Relaxed point defects in Cs2Cu3Ge8Si6Ag3S24 (R3)

Each is one defect in a periodic cell, named by the atoms that it adds and removes. Nearby atoms may have rearranged, and its site needn't be the most stable one. Unless it was free, the lattice is the bulk crystal's, which may come from another functional.

One Ge vacancy (Ag6Cs4Cu6Ge15S48Si12), relaxed in r2SCAN+rVV10:
91
Lattice="7.1156 -12.3245 0 -14.2311 0 0 14.2311 -8.2163 -11.7555" pbc="T T T"
S 16.199 -16.356 -11.705
S 8.962 -9.368 -11.092
S 3.641 -12.127 -10.984
S 8.687 -15.299 -10.928
S 10.818 -12.293 -10.867
S 5.285 -9.011 -10.884
S 10.05 -18.669 -10.752
S 5.191 -15.486 -10.789
S 18.302 -18.862 -10.703
S 14.278 -11.587 -10.698
Si 12.066 -19.276 -10.395
Ge 14.151 -16.355 -10.4
Ge 3.092 -9.784 -10.371
Ge 15.995 -19.372 -10.262
Ge 6.956 -17.047 -10.346
Si 17.794 -16.816 -10.319
Si 12.767 -13.059 -10.344
Ge 11.301 -10.035 -10.327
Ge 10.752 -16.448 -10.176
Ge 15.886 -13.316 -10.246
Cs 7.332 -12.522 -8.599
S 5.339 -6.59 -8.369
S 3.022 -16.687 -8.299
S 12.831 -13.624 -8.33
S 3.835 -10.073 -8.078
S 6.89 -16.41 -8.04
S 10.735 -10.469 -8.007
S 1.533 -7.102 -7.977
S 2.083 -13.032 -7.906
S 0.292 -10.103 -7.899
S 8.953 -7.58 -7.924
S 10.298 -16.4 -7.843
S -1.782 -7.42 -7.816
Ag 4.065 -14.591 -7.474
Cu -1.515 -11.512 -7.386
Ag 6.618 -8.441 -7.358
Si 2.093 -11.029 -7.276
Cu 3.665 -7.883 -7.331
Cu -2.14 -5.144 -7.307
Si -3.511 -8.472 -7.203
Si 1.479 -5.13 -7.157
Ag 10.62 -14.077 -7.137
Cs 14.196 -16.565 -6.482
Ge 0.071 -8.194 -6.489
S 9.347 -12.583 -5.581
S 6.809 -14.549 -5.37
S -1.524 -11.255 -5.081
S 1.957 -11 -5.096
S 3.433 -14.364 -4.989
S 5.49 -11.13 -4.976
S -3.611 -8.324 -5.004
S 3.532 -8.013 -5.006
S 1.515 -5.191 -5.041
S -2.102 -5.108 -4.993
S 6.952 -8.057 -4.913
S 12.024 -14.448 -4.789
Ge -0.124 -13.147 -4.702
Ge 3.829 -5.628 -4.543
Si -3.076 -12.575 -4.393
Ge -4.268 -5.937 -4.418
Ge 3.655 -12.227 -4.331
Ge 8.63 -9.639 -4.264
Si -1.887 -3.086 -4.251
Si 5.209 -9.061 -4.178
Ge 7.953 -13.311 -3.779
Cs 0.05 -8.011 -2.981
S -3.58 -12.183 -2.404
S 0.092 -12.304 -2.293
S -5.482 -3.097 -2.164
S -1.715 -2.945 -2.201
S 3.529 -12.336 -2.077
S 5.241 -9.222 -2.119
S -3.626 -6.271 -2.125
S -7.123 -5.995 -2.072
S 3.369 -5.954 -2.144
S 1.913 -2.839 -2.122
S -8.781 -3.144 -1.951
S -5.497 -9.124 -1.939
Ag -3.092 -9.857 -1.49
Si -5.41 -1.084 -1.521
Cu -1.812 -13.245 -1.397
Ag 2.927 -9.971 -1.398
Cu -9.02 -7.072 -1.355
Si -5.458 -7.098 -1.362
Ag 0.18 -4.518 -1.425
Cu -3.547 -4.071 -1.418
Si -10.682 -3.935 -1.439
Ge -7.088 -4.092 -0.636
Cs 7.141 -12.261 -0.304
S -0.983 -9.894 -0.037
S -1.002 -6.396 -0.026
